Relaxed structures from a DFT study of interstitial H in amorphous In-Ga-Zn oxide (In:Ga:Zn = 2:1:2)

They can include metastable forms and reference structures, such as a clean host or a free molecule. Learned potentials proposed many of the starting structures, and made any amorphous part.

A periodic cell (Ga14HIn28O91Zn28, charge +1), relaxed in HSE06:
162
Lattice="12.7584 0 0 0 12.7584 0 0 0 12.7584" pbc="T T T"
In 7.421 12.224 0.03
O 3.699 1.841 0.055
O 3.18 8.397 0.095
Zn 11.245 2.928 0.232
Zn 4.556 6.872 0.213
In 0.543 5.694 0.314
Zn 4.472 10.006 0.257
In 8.358 5.366 0.421
O 9.148 0.487 0.492
Zn 10.278 10.57 0.548
Ga 0.657 11.854 0.522
In 5.802 2.584 0.634
O 10.867 8.576 0.682
O 9.571 3.805 1.061
O 6.156 10.974 1.116
In 7.381 9.162 1.164
O 11.734 11.736 1.311
Zn 12.651 8.954 1.423
O 1.641 2.814 1.506
O 8.254 7.147 1.503
O 1.924 12.604 1.634
O 0.943 7.242 1.681
O 11.376 1.955 1.988
O 4.149 6.46 1.973
O 7.021 1.72 2.082
In 9.054 1.887 2.111
O 4.525 3.368 2.052
O 12.355 4.861 2.088
O 3.691 10.103 2.114
In 2.791 8.1 2.248
O 9.075 9.976 2.222
In 3.216 1.649 2.273
Ga 11.383 0.216 2.595
In 9.913 8.041 2.622
Zn 0.163 3.072 2.657
Zn 10.459 4.482 2.674
O 1.014 9.986 2.695
Ga 2.345 11.228 2.725
Ga 4.768 4.992 2.878
O 6.6 5.192 3.149
O 6.315 8.765 3.106
In 5.403 10.826 3.104
O 4.43 0.108 3.185
Zn 7.167 6.987 3.239
Zn 12.549 6.566 3.266
O 11.758 8.496 3.404
O 9.733 0.273 3.48
Zn 8.743 11.303 3.503
O 10.507 6.116 3.612
Zn 6.161 1.021 3.661
O 9.329 3.228 3.834
O 12.539 12.447 3.949
O 6.968 11.919 4.015
O 3.038 8.04 4.283
In 12.313 10.296 4.27
O 3.107 2.043 4.384
Zn 7.528 4.012 4.386
O 8.631 7.749 4.396
O 3.951 4.961 4.524
O 2.501 11.484 4.52
O 12.511 2.67 4.592
O 6.325 2.496 5.001
O 0.701 6.2 4.95
O 10.278 10.7 4.977
Ga 3.261 0.324 5.053
Zn 2.718 6.321 5.068
O 4.925 10.157 5.116
Ga 0.174 0.947 5.228
Zn 6.136 8.598 5.151
Ga 9.715 6.382 5.293
Zn 0.378 4.361 5.519
In 2.9 9.68 5.464
In 10.414 2.926 5.59
In 4.336 3.259 5.62
Zn 9.843 12.513 5.556
O 8.291 5.282 5.727
Zn 9.29 9.161 5.668
O 0.714 9.528 5.864
In 6.34 11.479 6.042
O 4.754 0.188 6.133
Zn 12.693 7.597 6.104
O 1.664 0.601 6.182
O 11.261 4.721 6.168
O 10.664 7.717 6.242
O 7.453 9.668 6.181
O 11.351 0.842 6.306
O 8.106 12.723 6.445
Zn 7.32 1.923 6.575
O 1.911 3.781 6.598
O 9 2.694 7.035
O 2.558 6.658 6.999
O 5.7 7.556 7.041
O 5.633 4.246 7.13
In 7.046 5.8 7.308
Zn 1.894 1.989 7.525
O 3.908 2.229 7.639
O 3.039 9.654 7.592
Ga 2.073 5.099 7.855
O 8.448 7.376 7.907
Ga 4.841 0.521 7.974
Zn 11.47 4.886 8.047
In 0.898 9.853 7.964
Ga 11.786 0.396 8.118
O 12.704 8.022 8.103
In 7.077 8.953 8.149
O 5.686 11.441 8.148
In 3.839 7.689 8.201
Zn 10.662 7.92 8.258
O 6.565 1.247 8.361
O 12.404 11.444 8.519
In 8.157 12.376 8.501
O 0.349 1.566 8.62
Ga 4.733 3.607 8.601
O 8.529 10.379 8.626
O 10.13 0.53 8.931
Zn 9.514 2.557 8.853
O 0.547 5.07 8.851
O 3.51 4.914 9.001
O 10.492 6.15 9.18
O 3.6 0.058 9.317
In 3.955 10.737 9.298
O 11.069 3.534 9.383
O 7.402 5.389 9.373
O 5.107 8.909 9.492
Zn 0.476 6.853 9.573
Ga 8.717 6.662 9.716
O 2.485 7.368 9.902
O 1.726 10.167 9.932
O 10.578 8.703 10.089
O 5.399 3.179 10.226
In 0.005 2.764 10.322
O 7.666 8.196 10.301
In 6.866 1.706 10.419
In 9.148 10.084 10.539
O 8.739 2.432 10.611
In 12.663 11.2 10.61
O 7.976 12.45 10.602
Zn 3.177 5.712 10.725
Zn 6.294 4.815 10.814
Zn 10.706 4.902 10.753
Ga 5.96 8.007 10.898
O 1.954 2.578 10.966
In 9.891 0.65 11.216
In 2.907 0.687 11.188
O 5.08 6.376 11.157
O 10.726 11.379 11.313
O 0.141 7.192 11.511
In 1.726 8.669 11.459
O 4.168 11.314 11.507
O 11.612 1.636 11.638
O 9.418 6.161 11.556
H 4.942 11.894 11.596
O 1.081 12.586 11.637
Zn 10.94 7.736 11.706
O 12.179 4.331 11.928
O 6.072 0.915 12.138
O 2.459 5.049 12.389
O 8.419 10.317 12.44
O 0.542 10.098 12.526
Ga 2.421 3.225 12.643
O 6.691 4.329 12.64
O 5.838 8.508 12.647

A periodic cell (Ga14HIn28O91Zn28, charge +1), relaxed in r2SCAN:
162
Lattice="12.7584 0 0 0 12.7584 0 0 0 12.7584" pbc="T T T"
O 3.15 8.394 0.12
Zn 4.412 10.115 0.136
O 3.737 1.701 0.171
Zn 11.203 2.954 0.239
Zn 4.566 6.937 0.211
In 0.592 5.647 0.296
Ga 0.314 11.747 0.255
In 8.425 5.421 0.41
O 9.029 0.467 0.523
In 5.84 2.698 0.607
Zn 10.13 10.529 0.597
O 10.776 8.535 0.673
O 9.584 3.817 1.071
O 6.076 10.992 1.114
In 7.293 9.154 1.193
H 1.507 0.793 1.431
Zn 12.582 8.9 1.424
O 11.589 11.657 1.351
O 1.648 12.541 1.382
O 1.59 2.388 1.518
O 8.192 7.156 1.529
O 0.92 7.21 1.681
O 4.481 3.614 1.911
O 11.34 1.929 1.987
O 4.156 6.595 1.981
O 3.611 10.262 2.025
In 9.008 1.887 2.107
O 12.426 4.768 2.082
O 6.962 1.975 2.215
In 2.738 8.206 2.232
O 9.008 9.953 2.25
In 3.47 1.875 2.393
Ga 11.317 0.195 2.599
In 9.887 8.007 2.615
Zn 0.163 2.988 2.662
Zn 10.5 4.432 2.69
O 0.997 9.961 2.68
Ga 2.217 11.295 2.656
Ga 4.779 5.149 2.882
O 6.26 8.784 3.124
In 5.337 10.869 3.084
O 4.435 0.196 3.248
O 6.592 5.234 3.225
Zn 12.555 6.544 3.233
Zn 7.167 7.021 3.316
O 11.745 8.485 3.378
O 9.681 0.27 3.499
Zn 8.706 11.292 3.513
O 10.562 6.078 3.597
Zn 6.223 1.056 3.725
O 9.33 3.221 3.847
O 12.561 12.471 3.899
O 6.943 11.968 3.989
In 12.287 10.294 4.244
O 3.069 8.123 4.265
Zn 7.537 4.003 4.385
O 8.676 7.701 4.396
O 2.464 11.572 4.44
O 3.147 2.143 4.453
O 3.906 5.044 4.493
O 12.504 2.694 4.603
O 0.702 6.231 4.923
Zn 2.7 6.418 5.043
O 10.283 10.703 4.955
Ga 3.257 0.376 5.052
O 6.31 2.519 5.074
Zn 6.056 8.602 5.145
O 4.91 10.228 5.099
Ga 0.148 0.953 5.22
Ga 9.787 6.33 5.308
Zn 0.349 4.405 5.484
In 2.902 9.767 5.462
Zn 9.83 12.503 5.547
In 10.398 2.929 5.623
Zn 9.313 9.137 5.644
In 4.342 3.403 5.653
O 8.322 5.263 5.73
O 0.748 9.543 5.81
In 6.362 11.503 6.025
Zn 12.697 7.596 6.09
O 7.49 9.685 6.051
O 4.685 0.115 6.221
O 1.661 0.653 6.166
O 11.22 4.783 6.157
O 10.674 7.732 6.245
O 11.314 0.863 6.278
O 8.119 12.748 6.446
Zn 7.339 1.928 6.615
O 1.882 3.855 6.567
O 5.686 7.604 6.93
O 2.545 6.724 6.974
O 8.99 2.732 7.089
O 5.606 4.349 7.143
In 7.053 5.882 7.258
Zn 1.802 2.087 7.483
O 3.827 2.383 7.635
O 3.11 9.721 7.628
Ga 2.045 5.169 7.836
Ga 4.701 0.756 7.941
O 8.416 7.443 7.919
In 0.923 9.883 7.892
O 12.729 8.014 8.04
Ga 11.737 0.374 8.101
Zn 11.478 4.926 8.05
In 7.075 9.081 8.065
In 3.853 7.701 8.207
O 6.06 11.111 8.151
O 6.479 1.207 8.314
Zn 10.72 8.033 8.272
O 12.26 11.389 8.348
In 8.156 12.258 8.49
O 0.287 1.585 8.557
Ga 4.719 3.726 8.628
O 8.769 10.286 8.585
O 0.531 5.128 8.835
Zn 9.528 2.571 8.894
O 10.1 0.536 8.955
O 3.473 4.995 9.009
O 3.658 0.012 9.225
O 10.523 6.256 9.174
O 7.411 5.388 9.34
In 4.23 10.747 9.302
O 11.094 3.562 9.397
O 5.215 8.809 9.466
Zn 0.523 6.921 9.557
Ga 8.729 6.64 9.683
O 2.526 7.361 9.936
O 1.399 10.011 9.892
O 10.894 8.937 10.133
O 5.393 3.225 10.222
In 6.829 1.696 10.359
In 12.75 2.623 10.365
O 7.8 8.156 10.426
In 12.306 10.828 10.433
O 8.707 2.441 10.62
In 9.111 9.991 10.579
O 7.887 12.427 10.565
Zn 10.817 4.947 10.747
Zn 6.342 4.833 10.811
Zn 3.176 5.705 10.793
Ga 6.041 7.967 10.903
O 1.954 2.272 11.003
In 2.855 0.299 11.24
In 9.811 0.647 11.248
O 5.098 6.363 11.175
O 3.864 11.15 11.364
O 10.581 11.39 11.415
O 0.82 12.41 11.402
O 9.521 6.179 11.547
O 0.168 7.131 11.507
In 1.74 8.707 11.458
O 11.55 1.6 11.717
Zn 11.014 7.732 11.695
O 12.238 4.26 11.916
O 6.154 1.062 12.171
O 2.457 4.844 12.386
O 8.312 10.289 12.447
O 0.382 9.949 12.548
Ga 2.437 3.008 12.62
O 6.731 4.43 12.637
O 5.791 8.561 12.608
In 7.3 12.193 12.707

A periodic cell (Ga14HIn28O91Zn28, charge +1), relaxed in HSE06:
162
Lattice="12.7584 0 0 0 12.7584 0 0 0 12.7584" pbc="T T T"
O 3.137 8.411 0.131
Zn 4.406 10.133 0.135
O 3.747 1.703 0.171
Zn 11.197 2.948 0.236
Zn 4.568 6.974 0.224
In 0.594 5.634 0.299
Ga 0.318 11.731 0.258
In 8.441 5.421 0.397
O 9.018 0.482 0.518
In 5.865 2.708 0.619
Zn 10.131 10.524 0.591
O 10.776 8.535 0.678
O 9.581 3.822 1.075
O 6.081 11.006 1.112
In 7.29 9.167 1.185
O 11.585 11.668 1.338
H 1.523 0.77 1.436
Zn 12.585 8.889 1.431
O 1.645 12.525 1.385
O 1.611 2.371 1.533
O 8.197 7.158 1.504
O 0.926 7.2 1.681
O 4.502 3.611 1.913
O 11.337 1.927 1.987
O 4.146 6.595 1.986
O 3.615 10.258 2.034
In 9.014 1.893 2.107
O 12.434 4.763 2.084
O 6.978 1.982 2.222
In 2.736 8.2 2.239
O 8.997 9.948 2.24
In 3.489 1.881 2.389
Ga 11.313 0.193 2.592
In 9.884 8.015 2.605
Zn 0.171 2.98 2.655
Zn 10.508 4.432 2.691
O 0.992 9.968 2.689
Ga 2.221 11.287 2.659
Ga 4.769 5.15 2.886
O 6.261 8.792 3.113
In 5.339 10.876 3.078
O 4.442 0.202 3.234
O 6.572 5.246 3.25
Zn 12.555 6.541 3.238
Zn 7.171 7.026 3.277
O 11.735 8.491 3.378
O 9.68 0.272 3.49
Zn 8.704 11.297 3.499
O 10.553 6.087 3.587
Zn 6.228 1.061 3.726
O 9.337 3.225 3.851
O 12.544 12.464 3.898
O 6.937 11.964 3.992
In 12.286 10.293 4.241
O 3.041 8.14 4.27
Zn 7.543 4.018 4.396
O 8.673 7.706 4.373
O 2.479 11.582 4.434
O 3.198 2.148 4.451
O 3.892 5.036 4.492
O 12.5 2.686 4.599
O 0.7 6.24 4.934
O 10.284 10.703 4.941
Ga 3.272 0.385 5.047
O 6.327 2.523 5.091
Zn 2.703 6.427 5.06
Zn 6.058 8.622 5.14
O 4.904 10.236 5.09
Ga 0.142 0.948 5.21
Ga 9.77 6.34 5.29
Zn 0.345 4.409 5.493
In 2.899 9.784 5.458
Zn 9.837 12.499 5.548
In 10.409 2.932 5.611
In 4.373 3.412 5.646
Zn 9.31 9.138 5.625
O 8.311 5.288 5.747
O 0.748 9.573 5.812
In 6.362 11.5 6.02
O 1.665 0.668 6.137
Zn 12.676 7.614 6.079
O 7.489 9.691 6.051
O 4.692 0.105 6.219
O 11.219 4.769 6.152
O 10.654 7.726 6.242
O 11.324 0.853 6.279
O 8.122 12.721 6.46
Zn 7.362 1.904 6.622
O 1.858 3.856 6.586
O 5.684 7.621 6.941
O 2.596 6.702 6.997
O 9.017 2.71 7.072
O 5.576 4.392 7.149
In 7.043 5.899 7.273
Zn 1.801 2.085 7.471
O 3.846 2.38 7.608
O 3.098 9.741 7.632
Ga 2.047 5.165 7.85
Ga 4.71 0.758 7.931
O 8.393 7.456 7.944
In 0.915 9.892 7.892
Zn 11.476 4.928 8.046
O 12.718 8.037 8.024
Ga 11.743 0.367 8.101
In 7.068 9.087 8.052
O 6.054 11.104 8.138
In 3.848 7.744 8.207
O 6.484 1.195 8.32
Zn 10.714 8.017 8.277
O 12.27 11.389 8.361
In 8.157 12.254 8.501
O 0.296 1.566 8.568
Ga 4.709 3.72 8.621
O 8.733 10.287 8.618
O 0.516 5.18 8.809
O 10.104 0.517 8.948
Zn 9.559 2.554 8.883
O 3.417 4.908 9.057
O 3.674 0.015 9.221
O 10.498 6.245 9.167
O 7.396 5.403 9.343
In 4.261 10.765 9.301
O 11.121 3.551 9.391
Zn 0.541 6.955 9.543
O 5.223 8.821 9.468
Ga 8.72 6.638 9.696
O 2.544 7.366 9.939
O 1.341 9.956 9.9
O 10.873 8.928 10.143
O 5.418 3.221 10.196
In 6.836 1.699 10.357
In 12.74 2.587 10.376
In 12.29 10.817 10.436
O 7.805 8.135 10.471
O 8.713 2.42 10.596
In 9.101 9.969 10.591
O 7.873 12.438 10.563
Zn 10.844 4.946 10.732
Zn 6.327 4.834 10.814
Zn 3.178 5.701 10.8
Ga 6.039 7.97 10.905
O 1.93 2.242 11.029
In 2.84 0.29 11.224
In 9.798 0.636 11.245
O 5.096 6.372 11.191
O 3.861 11.162 11.347
O 10.568 11.381 11.399
O 0.822 12.381 11.402
O 9.539 6.162 11.549
O 0.176 7.119 11.512
In 1.73 8.694 11.471
O 11.527 1.591 11.71
Zn 11.019 7.724 11.702
O 12.242 4.249 11.922
O 6.182 1.09 12.178
O 2.441 4.826 12.392
O 8.303 10.305 12.444
Ga 2.439 2.992 12.628
O 6.758 4.425 12.633
O 5.787 8.582 12.604
O 0.382 9.938 12.558
In 7.299 12.207 12.707

A periodic cell (Ga14HIn28O91Zn28, charge +1), relaxed in r2SCAN:
162
Lattice="12.7584 0 0 0 12.7584 0 0 0 12.7584" pbc="T T T"
O 3.706 1.792 0.044
O 3.155 8.355 0.117
Zn 11.245 2.96 0.244
Zn 4.554 6.904 0.214
Zn 4.41 10.091 0.162
In 0.591 5.668 0.325
In 8.374 5.378 0.434
O 9.053 0.462 0.492
Ga 0.562 11.842 0.457
Zn 10.196 10.579 0.592
In 5.814 2.627 0.714
O 10.812 8.561 0.688
O 9.572 3.798 1.062
O 6.094 10.981 1.118
In 7.321 9.151 1.188
Zn 12.611 8.939 1.436
O 11.684 11.7 1.351
O 1.587 2.768 1.457
O 8.204 7.14 1.528
O 1.884 12.58 1.553
O 0.918 7.224 1.704
O 11.357 1.942 1.986
O 4.125 6.48 1.963
In 9.053 1.867 2.106
O 4.475 3.377 2.088
O 12.346 4.833 2.081
O 3.666 10.137 2.067
In 3.18 1.629 2.245
O 7.018 1.851 2.199
O 9.036 9.975 2.234
In 2.762 8.139 2.254
Ga 11.372 0.208 2.612
In 9.886 8.023 2.626
Zn 0.15 3.055 2.658
Zn 10.452 4.464 2.687
O 1.022 9.924 2.727
Ga 2.294 11.224 2.686
Ga 4.741 5.025 2.861
O 6.28 8.755 3.118
In 5.361 10.832 3.099
O 4.416 0.134 3.217
O 6.576 5.182 3.154
Zn 12.528 6.567 3.25
Zn 7.152 6.976 3.296
O 11.73 8.495 3.417
O 9.716 0.265 3.494
Zn 8.72 11.298 3.514
O 10.526 6.095 3.62
Zn 6.149 1.024 3.685
O 9.316 3.221 3.842
O 12.558 12.465 3.947
O 6.952 11.947 4.002
O 3.089 8.075 4.291
In 12.309 10.301 4.27
O 3.032 2.045 4.372
Zn 7.513 3.983 4.362
O 8.642 7.713 4.402
O 3.9 5.011 4.499
O 2.467 11.497 4.49
O 12.489 2.7 4.596
O 0.68 6.237 4.94
Ga 3.221 0.324 5.046
O 6.283 2.483 5.04
O 10.282 10.707 4.976
Zn 2.687 6.374 5.054
Zn 6.085 8.586 5.143
O 4.918 10.193 5.121
Ga 0.15 0.969 5.234
Ga 9.747 6.342 5.319
In 4.292 3.291 5.528
Zn 0.314 4.413 5.483
In 2.903 9.713 5.495
Zn 9.828 12.512 5.544
In 10.383 2.931 5.616
O 8.276 5.264 5.701
Zn 9.311 9.144 5.656
O 0.731 9.534 5.861
In 6.355 11.491 6.028
Zn 12.674 7.61 6.107
O 7.488 9.676 6.087
O 4.678 0.118 6.208
O 1.641 0.619 6.201
O 11.191 4.785 6.165
O 11.303 0.877 6.289
O 10.642 7.727 6.284
O 8.108 12.752 6.458
Zn 7.321 1.927 6.594
O 1.84 3.861 6.578
O 5.657 7.601 6.94
O 2.528 6.728 6.978
O 8.961 2.746 7.075
O 5.607 4.314 7.06
In 7.013 5.873 7.233
Zn 1.77 2.086 7.474
O 3.8 2.367 7.579
O 3.091 9.745 7.658
Ga 1.996 5.189 7.835
Ga 4.698 0.745 7.927
O 8.355 7.391 7.929
In 0.886 9.901 7.947
Ga 11.72 0.396 8.112
Zn 11.441 4.934 8.054
O 12.718 8.018 8.068
In 7.06 9.067 8.09
In 3.832 7.739 8.194
O 6.055 11.15 8.169
O 6.443 1.287 8.329
Zn 10.71 8.024 8.311
Ga 4.646 3.767 8.474
O 12.277 11.439 8.45
In 8.172 12.226 8.482
O 0.263 1.614 8.558
O 8.767 10.257 8.596
Zn 9.5 2.587 8.879
O 0.501 5.133 8.862
O 10.071 0.554 8.951
O 3.445 4.997 9.004
O 10.474 6.235 9.184
O 3.698 0.057 9.275
O 7.352 5.319 9.335
In 4.212 10.767 9.34
O 11.059 3.574 9.398
O 5.203 8.829 9.476
Zn 0.487 6.93 9.591
Ga 8.68 6.603 9.686
O 2.502 7.415 9.908
O 1.442 10.085 9.932
O 5.238 3.185 10.185
O 10.871 8.875 10.153
In 0.013 2.707 10.334
In 6.856 1.604 10.369
O 7.775 8.14 10.414
O 8.666 2.466 10.609
In 9.153 9.969 10.585
In 12.435 11.011 10.575
O 7.889 12.423 10.56
H 4.442 2.943 10.695
Zn 10.772 4.938 10.768
Zn 3.15 5.796 10.763
O 2.014 2.406 10.897
Zn 6.355 4.866 10.855
Ga 6.024 7.986 10.915
In 9.831 0.664 11.237
O 5.096 6.361 11.159
In 2.914 0.353 11.294
O 3.901 11.169 11.402
O 10.595 11.402 11.399
O 0.17 7.163 11.533
In 1.734 8.734 11.481
O 9.448 6.14 11.554
O 0.911 12.528 11.55
O 11.554 1.654 11.657
Zn 10.999 7.727 11.722
O 12.24 4.297 11.914
O 6.118 1.049 12.168
O 2.477 4.953 12.346
O 8.341 10.29 12.443
Ga 2.369 3.115 12.573
O 6.67 4.356 12.644
O 5.794 8.53 12.636
O 0.47 10.05 12.598
In 7.316 12.186 12.726

A periodic cell (Ga14HIn28O91Zn28, charge +1), relaxed in HSE06:
162
Lattice="12.7584 0 0 0 12.7584 0 0 0 12.7584" pbc="T T T"
O 3.715 1.786 0.039
O 3.136 8.38 0.126
Zn 11.235 2.942 0.237
Zn 4.548 6.947 0.231
Zn 4.401 10.109 0.163
In 0.584 5.657 0.325
In 8.392 5.377 0.42
O 9.039 0.474 0.481
Ga 0.58 11.835 0.487
Zn 10.205 10.569 0.577
In 5.842 2.643 0.719
O 10.815 8.559 0.692
O 9.567 3.798 1.065
O 6.103 10.997 1.115
In 7.32 9.167 1.173
O 11.681 11.716 1.337
Zn 12.616 8.935 1.442
O 1.612 2.748 1.471
O 8.209 7.143 1.498
O 1.889 12.576 1.58
O 0.923 7.219 1.701
O 11.352 1.938 1.987
O 4.114 6.491 1.973
In 9.055 1.869 2.104
O 4.482 3.389 2.059
O 12.358 4.828 2.082
O 3.667 10.138 2.079
In 3.211 1.63 2.244
O 7.029 1.87 2.206
O 9.027 9.969 2.219
In 2.755 8.143 2.262
Ga 11.364 0.205 2.609
Zn 0.159 3.044 2.647
In 9.882 8.032 2.614
Zn 10.464 4.458 2.684
O 1.016 9.941 2.738
Ga 2.302 11.223 2.706
Ga 4.728 5.028 2.86
O 6.283 8.767 3.106
In 5.365 10.835 3.094
O 4.428 0.133 3.203
O 6.555 5.192 3.173
Zn 12.529 6.568 3.252
Zn 7.15 6.984 3.252
O 11.721 8.502 3.41
O 9.71 0.266 3.483
Zn 8.719 11.297 3.5
O 10.514 6.103 3.6
Zn 6.159 1.025 3.685
O 9.322 3.223 3.842
O 12.537 12.453 3.949
O 6.948 11.938 4.007
O 3.055 8.095 4.298
In 12.305 10.296 4.273
O 3.095 2.05 4.371
Zn 7.518 3.998 4.369
O 8.635 7.718 4.376
O 3.885 4.998 4.494
O 2.485 11.507 4.501
O 12.491 2.688 4.588
O 0.68 6.243 4.946
O 10.278 10.704 4.963
Ga 3.237 0.334 5.052
O 6.3 2.487 5.053
Zn 2.693 6.384 5.066
Zn 6.089 8.606 5.14
O 4.913 10.198 5.116
Ga 0.144 0.961 5.223
Ga 9.728 6.352 5.291
In 4.33 3.301 5.526
Zn 0.316 4.412 5.485
In 2.899 9.727 5.503
Zn 9.83 12.506 5.546
In 10.393 2.93 5.6
Zn 9.304 9.142 5.64
O 8.267 5.287 5.715
O 0.726 9.557 5.869
In 6.352 11.486 6.027
Zn 12.658 7.621 6.102
O 7.485 9.679 6.092
O 4.688 0.113 6.212
O 1.644 0.642 6.173
O 11.2 4.759 6.155
O 11.309 0.869 6.288
O 10.623 7.713 6.266
O 8.105 12.729 6.471
Zn 7.342 1.906 6.602
O 1.82 3.866 6.599
O 2.569 6.716 6.998
O 5.657 7.614 6.96
O 8.988 2.724 7.055
O 5.59 4.352 7.067
In 7.012 5.892 7.25
Zn 1.77 2.088 7.466
O 3.82 2.37 7.561
O 3.073 9.759 7.668
Ga 1.997 5.192 7.846
Ga 4.71 0.753 7.925
Zn 11.452 4.907 8.045
O 8.342 7.41 7.952
In 0.864 9.899 7.956
Ga 11.724 0.396 8.107
O 12.692 8.034 8.059
In 7.049 9.072 8.085
In 3.823 7.773 8.203
O 6.044 11.149 8.159
O 6.451 1.283 8.341
Zn 10.677 7.967 8.3
Ga 4.638 3.77 8.469
O 12.298 11.452 8.468
In 8.166 12.223 8.492
O 0.281 1.585 8.574
O 8.721 10.264 8.626
O 0.492 5.179 8.844
O 10.074 0.533 8.942
Zn 9.533 2.566 8.865
O 3.41 4.944 9.036
O 10.432 6.172 9.157
O 3.715 0.067 9.275
O 7.333 5.338 9.339
In 4.239 10.787 9.337
O 11.102 3.535 9.388
O 5.2 8.843 9.48
Zn 0.485 6.958 9.583
Ga 8.672 6.603 9.701
O 2.503 7.422 9.913
O 1.387 10.047 9.946
O 10.774 8.773 10.144
O 5.255 3.189 10.172
In 6.875 1.62 10.37
In 0.013 2.658 10.354
O 7.761 8.116 10.45
O 8.687 2.451 10.589
In 9.149 9.939 10.588
In 12.476 11.086 10.591
O 7.881 12.443 10.559
H 4.472 2.942 10.688
Zn 10.787 4.913 10.74
Zn 3.139 5.795 10.768
O 2.002 2.389 10.921
Zn 6.33 4.884 10.858
Ga 6.01 7.992 10.918
In 9.822 0.642 11.229
O 5.078 6.375 11.178
In 2.936 0.363 11.296
O 3.911 11.188 11.387
O 10.606 11.379 11.363
O 0.167 7.154 11.542
In 1.709 8.723 11.496
O 9.464 6.112 11.553
O 0.948 12.53 11.584
O 11.54 1.624 11.655
Zn 10.982 7.699 11.733
O 12.236 4.278 11.921
O 6.145 1.082 12.169
O 2.454 4.942 12.351
O 8.34 10.308 12.431
Ga 2.376 3.106 12.585
O 6.698 4.358 12.635
O 5.787 8.554 12.633
O 0.479 10.058 12.611
In 7.314 12.197 12.716

A periodic cell (Ga14HIn28O91Zn28, charge -1), relaxed in r2SCAN:
162
Lattice="12.7584 0 0 0 12.7584 0 0 0 12.7584" pbc="T T T"
O 3.719 1.79 0.094
O 3.144 8.381 0.1
Zn 4.398 10.122 0.148
Zn 4.535 6.909 0.203
Zn 11.261 2.935 0.263
In 0.582 5.648 0.329
O 9.036 0.401 0.504
In 8.326 5.393 0.491
Zn 10.207 10.637 0.544
Ga 0.594 11.877 0.497
O 10.829 8.597 0.643
In 5.776 2.703 0.713
O 9.566 3.797 1.048
O 6.068 11.017 1.042
In 7.341 9.192 1.13
O 11.695 11.749 1.331
O 1.587 2.795 1.406
Zn 12.604 8.964 1.424
O 8.212 7.174 1.545
O 1.859 12.611 1.633
O 0.896 7.234 1.683
O 11.348 1.947 1.995
O 4.078 6.499 1.959
In 9.073 1.828 2.06
O 4.426 3.407 2.094
O 12.336 4.841 2.083
O 3.638 10.14 2.059
In 3.158 1.62 2.24
In 2.732 8.16 2.232
O 9.083 10.046 2.164
O 7.026 2.085 2.339
Ga 11.398 0.217 2.647
Zn 0.192 3.054 2.647
In 9.888 8.08 2.562
Zn 10.45 4.468 2.675
O 0.992 9.958 2.714
Ga 2.296 11.23 2.722
Ga 4.709 5.054 2.865
O 6.58 5.186 2.912
O 6.336 8.893 2.959
In 5.37 10.828 3.047
O 4.422 0.1 3.122
Zn 12.53 6.557 3.268
Zn 7.063 7.019 3.348
O 11.733 8.493 3.384
O 9.715 0.283 3.476
Zn 8.737 11.316 3.498
O 10.518 6.099 3.635
Zn 6.092 0.965 3.71
O 9.219 3.266 3.776
Zn 7.238 3.622 3.762
O 6.949 11.927 3.978
O 12.561 12.438 3.973
O 3.005 1.993 4.342
O 8.668 7.868 4.337
O 2.978 8.061 4.272
In 12.278 10.289 4.299
O 12.68 2.653 4.503
O 3.925 4.992 4.531
O 2.491 11.459 4.522
O 0.69 6.149 4.942
H 6.074 6.937 4.899
O 6.142 2.488 4.985
O 10.239 10.754 4.966
Ga 3.164 0.311 5.097
Zn 2.694 6.356 5.064
Zn 6.083 8.527 5.053
O 4.931 10.108 5.098
Ga 9.704 6.583 5.247
Ga 0.115 0.986 5.267
Zn 0.401 4.26 5.475
In 2.906 9.668 5.518
In 4.141 3.252 5.61
Zn 9.794 12.623 5.56
In 9.822 3.537 5.718
Zn 9.239 9.271 5.687
O 8.523 5.284 5.817
O 0.704 9.494 5.874
In 6.333 11.457 6.024
O 4.694 0.156 6.119
Zn 12.725 7.534 6.119
O 1.623 0.586 6.23
O 10.695 7.831 6.225
O 7.371 9.579 6.185
O 11.347 0.756 6.337
O 11.407 4.668 6.284
O 8.068 12.681 6.431
O 1.987 3.757 6.582
Zn 6.973 2.337 6.746
O 2.526 6.703 6.993
O 8.774 2.711 7.215
O 5.785 4.087 7.16
In 7.12 5.756 7.335
O 5.724 7.355 7.512
Zn 1.893 1.917 7.628
O 3.88 2.242 7.637
O 3.04 9.641 7.652
Ga 2.09 5.111 7.82
O 8.548 7.363 7.949
Ga 4.797 0.488 7.965
In 0.855 9.811 7.97
Ga 11.727 0.348 8.11
Zn 11.574 4.824 8.146
O 12.707 7.929 8.095
Zn 10.66 7.887 8.247
In 7.068 8.899 8.184
O 5.731 11.478 8.151
In 3.824 7.648 8.326
O 6.465 1.311 8.398
O 12.296 11.381 8.509
In 8.049 12.385 8.472
O 0.313 1.503 8.637
Ga 4.732 3.596 8.612
O 8.503 10.369 8.624
Zn 9.526 2.541 8.932
O 0.635 5.013 8.91
O 3.58 4.992 8.931
O 10.08 0.53 8.968
O 3.48 0.058 9.209
O 10.577 6.123 9.246
O 7.527 5.271 9.393
In 3.961 10.761 9.392
O 11.102 3.479 9.455
Zn 0.457 6.812 9.607
O 5.116 8.985 9.574
Ga 8.772 6.602 9.75
O 1.563 10.098 9.934
O 2.459 7.334 9.953
O 10.686 8.721 10.081
O 5.346 3.246 10.274
O 7.705 8.128 10.342
In 6.855 1.806 10.444
In 0.038 2.627 10.388
In 9.161 10.013 10.513
In 12.581 11.156 10.606
O 7.874 12.527 10.567
O 8.756 2.488 10.701
Zn 3.192 5.671 10.715
Zn 10.715 4.834 10.823
Zn 6.311 4.87 10.802
O 2.033 2.439 10.908
Ga 5.968 8.031 10.911
O 5.074 6.392 11.135
In 9.831 0.645 11.241
In 2.998 0.461 11.275
O 10.651 11.375 11.346
O 3.929 11.288 11.449
O 0.13 7.146 11.535
In 1.691 8.678 11.482
O 9.459 6.137 11.605
O 0.994 12.596 11.611
O 11.576 1.582 11.717
Zn 10.95 7.698 11.704
O 12.239 4.264 11.935
O 6.191 1.125 12.253
O 2.489 4.984 12.352
O 8.347 10.299 12.369
Ga 2.439 3.147 12.563
O 6.652 4.41 12.638
O 5.78 8.53 12.642
O 0.491 10.092 12.567
In 7.283 12.177 12.637
